Relaxed crystal structures

NbFeSb (F-43m), relaxed in r2SCAN:
{"group": "F-43m", "cell": {"a": 5.925}, "sites": [["Nb", "4a", 0, 0, 0], ["Fe", "4c", 0.25, 0.25, 0.25], ["Sb", "4b", 0.5, 0.5, 0.5]]}

NbFeSb (F-43m), relaxed in r2SCANh:
{"group": "F-43m", "cell": {"a": 5.899}, "sites": [["Nb", "4a", 0, 0, 0], ["Fe", "4c", 0.25, 0.25, 0.25], ["Sb", "4b", 0.5, 0.5, 0.5]]}

CuCdSb (F-43m), relaxed in r2SCAN:
{"group": "F-43m", "cell": {"a": 6.31}, "sites": [["Cd", "4a", 0, 0, 0], ["Cu", "4c", 0.25, 0.25, 0.25], ["Sb", "4b", 0.5, 0.5, 0.5]]}

MgNiSb (F-43m), relaxed in r2SCAN:
{"group": "F-43m", "cell": {"a": 6.033}, "sites": [["Mg", "4a", 0, 0, 0], ["Ni", "4c", 0.25, 0.25, 0.25], ["Sb", "4b", 0.5, 0.5, 0.5]]}

AuCdSb (F-43m), relaxed in r2SCAN:
{"group": "F-43m", "cell": {"a": 6.605}, "sites": [["Au", "4a", 0, 0, 0], ["Cd", "4c", 0.25, 0.25, 0.25], ["Sb", "4d", 0.75, 0.75, 0.75]]}

ScPdSb (F-43m), relaxed in r2SCAN:
{"group": "F-43m", "cell": {"a": 6.342}, "sites": [["Sc", "4a", 0, 0, 0], ["Pd", "4c", 0.25, 0.25, 0.25], ["Sb", "4b", 0.5, 0.5, 0.5]]}
